Relaxed surfaces of CdAlAsSe (R3m)

Miller indices refer to the conventional cell with roughly a = 4.2 Å, c = 20.9 Å. A slab's termination, or an adsorbate's site, needn't be the most stable one. Unless it was free, the lattice is the bulk crystal's, which may come from another functional.

A (11-20) slab (7 Al, 7 As, 7 Cd and 7 Se atoms), relaxed in r2SCAN+rVV10:
28
Lattice="7.1088 0 0 2.3696 6.8859 0 0 0 26.6929" pbc="T T F"
Se 4.747 5.671 6.858
As 7.193 2.704 7.053
Cd 0.254 0.196 7.538
Al 5.046 3.502 7.753
Cd 5.849 6.803 9.014
Al 8.198 3.291 9.199
Se 8.246 5.72 9.209
As 3.458 2.52 9.302
Se 4.701 5.707 11.211
As 7.063 2.586 11.3
Al 4.684 3.273 11.331
Cd 9.421 6.876 11.293
As 3.48 2.547 13.346
Al 8.232 3.303 13.346
Se 8.238 5.723 13.346
Cd 5.828 6.825 13.346
As 7.063 2.586 15.393
Al 4.684 3.273 15.362
Cd 9.421 6.876 15.4
Se 4.701 5.707 15.482
As 3.458 2.52 17.391
Al 8.198 3.291 17.494
Se 8.246 5.72 17.484
Cd 5.849 6.803 17.679
Al 5.046 3.502 18.94
Cd 0.254 0.196 19.155
As 7.193 2.704 19.64
Se 4.747 5.671 19.835

A (01-18) slab (7 Al, 7 As, 7 Cd and 7 Se atoms), relaxed in r2SCAN+rVV10 with the first 12 atoms held:
28
Lattice="4.1043 0 0 0 11.7156 0 0 0 27.1622" pbc="T T F"
Se 0 1.667 11.368
Al 2.052 9.086 11.501
Cd 2.052 3.307 11.609
As 0 7.705 11.616
Se 2.052 10.507 13.457
Al 0 6.211 13.59
Cd 0 0.431 13.698
As 2.052 4.829 13.705
Se 0 7.632 15.546
Al 2.052 3.335 15.679
As 0 1.954 15.794
Cd 2.052 9.271 15.788
Se 0 7.447 6.908
As 0 1.545 7.348
Cd 2.052 8.801 7.681
Al 2.052 2.668 8.003
Se 2.052 4.646 9.294
Cd 0 6.406 9.305
Al 0 0.205 9.402
As 2.052 10.573 9.561
Se 2.052 4.788 17.654
Al 0 0.465 17.788
As 2.052 10.848 17.821
Cd 0 6.504 17.973
Cd 2.052 2.892 19.356
Al 2.052 9.001 19.39
Se 0 1.495 20.003
As 0 7.932 20.139
